Relaxed surfaces of CoB (Cmcm)

Miller indices refer to the conventional cell with roughly a = 2.8 Å, b = 7.2 Å, c = 3.0 Å. A slab's termination, or an adsorbate's site, needn't be the most stable one. Unless it was free, the lattice is the bulk crystal's, which may come from another functional.

A (111) slab (24 B and 24 Co atoms), relaxed in r2SCAN:
48
Lattice="4.8798 0 0 0.5023 6.301 0 0 0 24.6568" pbc="T T F"
B 3.16 2.297 7.089
B 0.971 5.448 7.089
Co 2.143 0.445 7.259
Co 4.834 3.596 7.259
Co 4.613 0.992 7.622
B 1.436 2.29 7.563
Co 2.424 4.143 7.622
B 4.127 5.44 7.563
B 1.26 0.962 8.977
B 3.951 4.113 8.977
Co 2.935 2.203 9.152
Co 0.747 5.353 9.152
Co 0.568 2.8 9.574
Co 3.259 5.951 9.574
B 4.445 0.932 9.69
B 2.256 4.082 9.69
B 2.08 2.793 10.988
B 4.771 5.944 10.988
Co 1.079 0.91 11.106
Co 3.77 4.061 11.106
Co 3.589 1.51 11.565
Co 1.401 4.66 11.565
B 0.393 2.785 11.683
B 3.084 5.936 11.683
B 0.234 1.493 12.974
B 2.925 4.643 12.974
Co 1.917 2.769 13.092
Co 4.608 5.919 13.092
Co 1.736 0.217 13.551
Co 4.427 3.368 13.551
B 3.427 1.485 13.669
B 1.238 4.636 13.669
B 3.251 0.196 14.967
B 1.062 3.346 14.967
Co 4.939 1.478 15.083
Co 2.75 4.629 15.083
Co 2.571 2.076 15.505
Co 5.262 5.226 15.505
B 1.556 0.166 15.68
B 4.247 3.316 15.68
Co 3.082 0.136 17.035
Co 0.893 3.286 17.035
B 4.071 1.989 17.093
B 1.882 5.139 17.093
Co 0.673 0.682 17.398
Co 3.364 3.833 17.398
B 2.346 1.981 17.568
B 5.037 5.131 17.568

A (101) slab (40 B and 40 Co atoms), relaxed in r2SCAN:
80
Lattice="8.2459 0 0 -4.0792 7.163 0 0 0 23.3303" pbc="T T F"
B 4.773 0.018 7.089
B -0.317 0.562 7.086
Co 6.209 1.555 7.105
Co 0.311 2.585 7.147
B -1.389 3.599 7.089
B 1.766 4.144 7.086
Co 0.047 5.136 7.105
Co 2.394 6.166 7.147
B 1.228 0.982 7.915
B 4.382 1.555 7.923
B 3.312 4.563 7.915
B -1.781 5.137 7.923
Co 2.999 0.002 8.077
Co 2.638 2.599 8.088
Co 5.083 3.583 8.077
Co 4.721 6.18 8.088
Co 7.659 0.995 9.111
B 5.851 1.991 9.062
B 0.867 2.497 9.079
Co -0.902 3.572 9.141
Co 1.497 4.577 9.111
B -0.311 5.572 9.062
B 2.95 6.078 9.079
Co 1.182 7.154 9.141
Co 1.678 0.919 10.112
Co 4.088 1.923 10.117
B 2.324 2.945 10.101
B 5.529 3.473 10.103
Co 3.762 4.5 10.112
Co -2.074 5.504 10.117
B 4.407 6.527 10.101
B -0.633 7.054 10.103
Co 6.348 1.869 11.148
Co 0.526 2.865 11.146
Co 0.186 5.451 11.148
Co 2.609 6.446 11.146
B 4.903 0.312 11.161
B -0.118 0.832 11.163
B -1.26 3.894 11.161
B 1.965 4.414 11.163
Co 3.119 0.236 12.182
B 1.34 1.273 12.168
B 4.565 1.793 12.17
Co 2.779 2.822 12.184
Co 5.203 3.818 12.182
B 3.423 4.855 12.168
B -1.598 5.374 12.17
Co -3.383 6.404 12.184
Co 5.379 0.182 13.213
Co -0.457 1.187 13.219
B 6.021 2.214 13.228
B 0.981 2.741 13.229
Co -0.783 3.764 13.213
Co 1.626 4.768 13.219
B -0.141 5.795 13.228
B 3.065 6.323 13.229
Co 1.808 1.11 14.219
Co 4.207 2.115 14.189
Co 3.892 4.692 14.219
Co -1.956 5.696 14.189
B 3.616 0.114 14.269
B 2.438 3.19 14.251
B 5.7 3.696 14.269
B -3.724 6.772 14.251
Co 0.667 3.088 15.243
Co 2.751 6.669 15.243
Co 6.468 2.104 15.254
Co 0.306 5.685 15.254
B 5.086 0.55 15.407
B -0.007 1.123 15.416
B -1.077 4.131 15.407
B 2.077 4.705 15.416
Co 3.258 0.551 16.226
B 1.539 1.543 16.245
B 4.694 2.087 16.242
Co 2.994 3.102 16.183
Co 5.342 4.132 16.226
B 3.622 5.125 16.245
B -1.468 5.669 16.242
Co -3.169 6.684 16.183

A (010) slab (12 B and 12 Co atoms), relaxed in r2SCAN:
24
Lattice="3.014 0 0 0 5.6862 0 0 0 23.1246" pbc="T T F"
Co 2.261 0.003 6.997
Co 2.261 2.846 6.997
B 0.754 1.424 7.422
B 0.754 4.267 7.422
B 2.261 1.424 8.483
B 2.261 4.267 8.483
Co 0.754 0.001 8.984
Co 0.754 2.844 8.984
Co 2.261 1.422 10.571
Co 2.261 4.265 10.571
B 0.754 2.84 11.044
B 0.754 5.684 11.044
B 2.261 2.842 12.08
B 2.261 5.685 12.08
Co 0.754 1.417 12.553
Co 0.754 4.26 12.553
Co 2.261 2.838 14.14
Co 2.261 5.681 14.14
B 0.754 1.415 14.641
B 0.754 4.258 14.641
B 2.261 1.415 15.703
B 2.261 4.258 15.703
Co 0.754 2.836 16.127
Co 0.754 5.679 16.127
